Relaxed structures: P-6m2 LiPd(10-11) on Cmc21 Si2N2O(100)

4 cells of LiPd(10-11) on 2 of Si2N2O(100), with [1-210] along [010]; the film is strained by +1.7% and −0.6% in the plane and −0.4% along its normal. The learned potential PET-MAD placed the film on the substrate, for up to three pairs of terminations. DFT then relaxed up to 6 Å on each side of the interface, with the rest of the substrate held and the rest of the film rigid, and the same atoms of each slab alone.

The interface (24 Li, 40 N, 20 O, 24 Pd and 40 Si atoms), relaxed in r2SCAN+rVV10:
148
Lattice="0 5.4893 0 -9.6977 0 0 0 0 48" pbc="T T F"
O -9.358 1.614 7.254
O -4.509 1.614 7.254
Si -9.64 1.877 8.723
Si -4.791 1.877 8.723
N -6.482 2.065 9.295
N -1.633 2.065 9.295
N -8.938 3.452 9.319
Si -7.298 3.494 9.281
N -4.09 3.452 9.319
Si -2.449 3.494 9.281
N -6.495 4.841 9.813
N -1.646 4.841 9.813
N -8.952 0.736 9.911
N -4.103 0.736 9.911
Si -7.286 0.851 10.213
Si -2.437 0.851 10.213
Si -9.667 4.72 10.222
Si -4.818 4.72 10.222
O -6.991 1.145 11.786
O -2.143 1.145 11.786
O -9.474 4.321 11.786
O -4.625 4.321 11.786
Si -7.274 0.83 13.355
Si -2.425 0.83 13.355
Si -4.85 4.659 13.355
Si -0.001 4.659 13.355
N -8.948 0.682 13.718
N -4.1 0.682 13.718
N -6.524 4.807 13.718
N -1.675 4.807 13.718
N -6.524 2.062 14.294
N -1.675 2.062 14.294
N -8.948 3.427 14.294
N -4.1 3.427 14.294
Si -4.85 1.915 14.657
Si -0.001 1.915 14.657
Si -7.274 3.575 14.657
Si -2.425 3.575 14.657
O -9.443 1.574 16.225
O -4.594 1.574 16.225
O -7.019 3.915 16.225
O -2.17 3.915 16.225
Si -4.85 1.915 17.793
Si -0.001 1.915 17.793
Si -7.274 3.575 17.793
Si -2.425 3.575 17.793
N -6.524 2.062 18.155
N -1.675 2.062 18.155
N -8.948 3.427 18.155
N -4.1 3.427 18.155
N -8.948 0.682 18.731
N -4.1 0.682 18.731
N -6.524 4.807 18.731
N -1.675 4.807 18.731
Si -7.274 0.83 19.094
Si -2.425 0.83 19.094
Si -4.85 4.659 19.094
Si -0.001 4.659 19.094
O -7.019 1.171 20.662
O -2.17 1.171 20.662
O -9.443 4.319 20.662
O -4.594 4.319 20.662
Si -7.274 0.83 22.23
Si -2.425 0.83 22.23
Si -4.85 4.659 22.23
Si -0.001 4.659 22.23
N -8.948 0.682 22.592
N -4.1 0.682 22.592
N -6.524 4.807 22.592
N -1.675 4.807 22.592
N -6.524 2.062 23.169
N -1.675 2.062 23.169
N -8.948 3.427 23.169
N -4.1 3.427 23.169
Si -4.85 1.915 23.531
Si -0.001 1.915 23.531
Si -7.274 3.575 23.531
Si -2.425 3.575 23.531
O -9.374 1.545 25.078
O -4.545 1.572 25.085
O -7.055 3.943 25.101
O -2.22 3.947 25.107
Si -0.021 1.787 26.649
Si -7.323 3.479 26.629
Si -2.462 3.474 26.641
Si -4.869 1.815 26.658
N -1.722 1.916 26.838
N -6.57 1.935 26.885
N -8.974 3.293 27.098
N -4.117 3.308 27.131
N -9.004 0.522 27.593
N -4.135 0.545 27.565
N -6.592 4.648 27.696
N -1.736 4.633 27.721
Si -7.313 0.743 27.909
Si -2.441 0.738 27.885
Si -4.877 4.548 28.16
Si -0.023 4.492 28.192
O -7.064 1.309 29.401
O -2.159 1.348 29.356
Li -7.124 3.165 29.372
Li -2.487 3.191 29.53
Pd -9.562 3.557 30.407
Li -7.826 0.191 30.536
Li -3.184 0.619 30.539
Pd -4.897 4.407 30.523
Pd -0.485 0.743 30.726
Pd -5.326 1.717 30.804
Li -6.706 3.312 32.23
Li -1.733 4.588 32.237
Li -1.798 1.931 32.42
Li -6.562 0.596 32.595
Pd -8.873 2.014 32.709
Pd -4.006 3.166 32.723
Pd -8.836 4.766 32.723
Pd -4.015 0.425 32.824
Li -0.546 0.564 34.415
Li -5.374 1.921 34.474
Li -0.51 3.306 34.462
Li -5.386 4.58 34.478
Pd -7.629 0.561 34.813
Pd -2.751 1.87 34.812
Pd -7.611 3.307 34.754
Pd -2.744 4.594 34.768
Li -4.129 0.522 36.535
Li -8.978 1.894 36.535
Li -4.129 3.266 36.535
Li -8.978 4.639 36.535
Pd -1.503 0.525 36.826
Pd -6.352 1.897 36.826
Pd -1.503 3.269 36.826
Pd -6.352 4.642 36.826
Li -7.685 0.522 38.608
Li -2.836 1.895 38.608
Li -7.685 3.267 38.608
Li -2.836 4.639 38.608
Pd -5.116 0.527 38.867
Pd -0.267 1.899 38.867
Pd -5.116 3.272 38.867
Pd -0.267 4.644 38.867
Pd -8.674 0.527 40.831
Li -1.554 0.524 40.824
Li -6.403 1.897 40.824
Pd -3.825 1.899 40.831
Pd -8.674 3.272 40.831
Li -1.554 3.269 40.824
Li -6.403 4.641 40.824
Pd -3.825 4.644 40.831

The strained slab of P-6m2 LiPd(10-11) alone (24 Li and 24 Pd atoms), relaxed in r2SCAN+rVV10:
48
Lattice="0 5.4893 0 -9.6977 0 0 0 0 24" pbc="T T F"
Li -3.038 0.542 6.658
Li -7.889 1.929 6.655
Li -3.038 3.287 6.663
Li -7.885 4.673 6.663
Pd -0.413 0.552 7.256
Pd -5.263 1.92 7.256
Pd -0.414 3.297 7.256
Pd -5.262 4.665 7.257
Li -6.636 0.551 8.862
Li -1.786 1.923 8.863
Li -6.636 3.294 8.862
Li -1.786 4.668 8.863
Pd -3.952 0.549 9.201
Pd -8.801 1.922 9.201
Pd -3.952 3.293 9.201
Pd -8.801 4.667 9.202
Li -0.483 0.551 10.899
Li -5.332 1.92 10.899
Li -0.483 3.295 10.9
Li -5.332 4.665 10.898
Pd -7.556 0.548 11.258
Pd -2.707 1.92 11.258
Pd -7.555 3.293 11.258
Pd -2.707 4.665 11.258
Li -4.074 0.544 12.984
Li -8.922 1.917 12.984
Li -4.074 3.289 12.984
Li -8.922 4.661 12.984
Pd -1.448 0.547 13.275
Pd -6.297 1.92 13.275
Pd -1.448 3.292 13.275
Pd -6.297 4.665 13.275
Li -7.63 0.545 15.057
Li -2.781 1.917 15.057
Li -7.63 3.29 15.057
Li -2.781 4.662 15.057
Pd -5.061 0.55 15.316
Pd -0.212 1.922 15.316
Pd -5.061 3.294 15.316
Pd -0.212 4.667 15.316
Pd -8.619 0.55 17.28
Li -1.499 0.547 17.273
Li -6.348 1.919 17.273
Pd -3.77 1.922 17.28
Pd -8.619 3.294 17.28
Li -1.499 3.292 17.273
Li -6.348 4.664 17.273
Pd -3.77 4.667 17.28
